Relaxed structures: I4/mmm TaNi2(001) on P42/nmc ZrO2(001)

5 cells of TaNi2(001) on 4 of ZrO2(001), with [120] along [100]; the film is strained by +2.6% and +2.6% in the plane and −1.5% along its normal. The learned potential PET-MAD placed the film on the substrate, for up to three pairs of terminations. DFT then relaxed up to 6 Å on each side of the interface, with the rest of the substrate held and the rest of the film rigid, and the same atoms of each slab alone.

The interface (30 Ni, 56 O, 15 Ta and 28 Zr atoms), relaxed in r2SCAN+rVV10:
129
Lattice="7.1917 0 0 0 7.1917 0 0 0 43.2" pbc="T T F"
O 1.779 0.008 6.887
O 5.375 0.008 6.887
O 1.779 3.603 6.887
O 5.375 3.603 6.887
Zr 1.781 1.804 7.835
Zr 5.377 1.804 7.835
Zr 1.781 5.4 7.835
Zr 5.377 5.4 7.835
O 3.58 1.808 8.772
O 7.176 1.808 8.772
O 3.58 5.404 8.772
O 7.176 5.404 8.772
O 1.781 0.009 9.504
O 5.377 0.009 9.504
O 1.781 3.605 9.504
O 5.377 3.605 9.504
Zr 3.577 0.001 10.474
Zr 7.173 0.001 10.474
Zr 3.577 3.597 10.474
Zr 7.173 3.597 10.474
O 3.589 1.799 11.479
O 7.185 1.799 11.479
O 3.589 5.395 11.479
O 7.185 5.395 11.479
O 1.796 0 12.084
O 5.392 0 12.084
O 1.796 3.596 12.084
O 5.392 3.596 12.084
Zr 1.798 1.798 13.094
Zr 5.394 1.798 13.094
Zr 1.798 5.394 13.094
Zr 5.394 5.394 13.094
O 0 1.798 14.135
O 3.596 1.798 14.135
O 0 5.394 14.135
O 3.596 5.394 14.135
O 1.798 0 14.653
O 5.394 0 14.653
O 1.798 3.596 14.653
O 5.394 3.596 14.653
Zr 0 0 15.694
Zr 3.596 0 15.694
Zr 0 3.596 15.694
Zr 3.596 3.596 15.694
O 0 1.798 16.735
O 3.596 1.798 16.735
O 0 5.394 16.735
O 3.596 5.394 16.735
O 1.798 0 17.254
O 5.394 0 17.254
O 1.798 3.596 17.254
O 5.394 3.596 17.254
Zr 1.798 1.798 18.295
Zr 5.394 1.798 18.295
Zr 1.798 5.394 18.295
Zr 5.394 5.394 18.295
O 3.589 1.782 19.304
O 7.19 1.811 19.326
O 0.001 5.368 19.303
O 3.596 5.392 19.327
O 5.378 0.002 19.886
O 1.796 3.596 19.9
O 5.373 3.586 19.904
O 1.767 7.184 19.886
Zr 3.58 0.022 20.897
Zr 7.187 0.01 20.932
Zr 0.01 3.598 20.882
Zr 3.599 3.63 20.906
O 6.942 5.37 21.842
O 3.469 1.832 21.857
O 7.073 1.83 21.915
O 3.414 5.409 21.919
O 5.218 0.027 22.532
O 1.577 0.005 22.569
O 1.596 3.625 22.648
O 5.16 3.6 22.662
Zr 4.961 1.782 23.528
Zr 5.436 5.431 23.489
Zr 1.35 1.825 23.591
Zr 1.877 5.408 23.594
O 3.184 1.289 24.336
O 0.016 5.867 24.34
O 6.741 1.625 24.507
O 3.68 5.607 24.504
Ni 3.082 0.935 26.138
Ni 0.114 6.255 26.136
Ni 5.973 2.16 26.174
Ni 1.603 3.604 26.206
Ni 4.414 5.041 26.171
Ta 5.193 0.004 27.422
Ta 0.918 1.445 27.396
Ta 3.762 2.928 27.413
Ta 6.62 4.271 27.418
Ta 2.276 5.754 27.398
Ni 3.058 0.719 28.629
Ni 0.134 6.483 28.628
Ni 5.917 2.132 28.658
Ni 1.592 3.599 28.701
Ni 4.463 5.067 28.656
Ni 5.19 0.004 29.917
Ni 0.881 1.426 29.912
Ni 3.776 2.875 29.924
Ni 6.601 4.327 29.925
Ni 2.308 5.773 29.913
Ta 3.031 0.724 31.218
Ta 5.908 2.162 31.218
Ta 1.593 3.6 31.218
Ta 4.47 5.038 31.218
Ta 0.155 6.477 31.218
Ni 5.187 0.004 32.504
Ni 0.872 1.443 32.504
Ni 3.749 2.881 32.504
Ni 6.625 4.319 32.504
Ni 2.31 5.758 32.504
Ni 3.029 0.724 33.756
Ni 5.905 2.162 33.756
Ni 1.59 3.6 33.756
Ni 4.467 5.039 33.756
Ni 0.152 6.477 33.756
Ta 5.182 -0.001 35.073
Ta 0.867 1.438 35.073
Ta 3.744 2.876 35.073
Ta 6.621 4.314 35.073
Ta 2.306 5.753 35.073
Ni 3.024 0.719 36.255
Ni 5.901 2.157 36.255
Ni 1.586 3.595 36.255
Ni 4.462 5.034 36.255
Ni 0.147 6.472 36.255

The strained slab of I4/mmm TaNi2(001) alone (30 Ni and 15 Ta atoms), relaxed in r2SCAN+rVV10:
45
Lattice="7.1917 0 0 0 7.1917 0 0 0 24" pbc="T T F"
Ni 3.001 0.724 6.976
Ni 5.877 2.162 6.976
Ni 1.562 3.6 6.976
Ni 4.439 5.039 6.976
Ni 0.124 6.477 6.976
Ta 5.158 0.005 8.158
Ta 0.843 1.443 8.158
Ta 3.72 2.881 8.158
Ta 6.597 4.32 8.158
Ta 2.282 5.758 8.158
Ni 3.001 0.724 9.455
Ni 5.878 2.162 9.455
Ni 1.563 3.601 9.455
Ni 4.439 5.039 9.455
Ni 0.124 6.477 9.455
Ni 5.158 0.005 10.711
Ni 0.843 1.443 10.711
Ni 3.72 2.881 10.711
Ni 6.597 4.32 10.711
Ni 2.282 5.758 10.711
Ta 3.001 0.724 12
Ta 5.878 2.162 12
Ta 1.563 3.6 12
Ta 4.439 5.039 12
Ta 0.124 6.477 12
Ni 5.157 0.004 13.287
Ni 0.842 1.443 13.287
Ni 3.718 2.881 13.287
Ni 6.595 4.319 13.287
Ni 2.28 5.758 13.287
Ni 2.998 0.724 14.538
Ni 5.875 2.162 14.538
Ni 1.56 3.601 14.538
Ni 4.437 5.039 14.538
Ni 0.122 6.477 14.538
Ta 5.152 -0.001 15.855
Ta 0.837 1.438 15.855
Ta 3.714 2.876 15.855
Ta 6.591 4.314 15.855
Ta 2.276 5.753 15.855
Ni 2.994 0.719 17.037
Ni 5.871 2.157 17.037
Ni 1.556 3.595 17.037
Ni 4.432 5.034 17.037
Ni 0.117 6.472 17.037
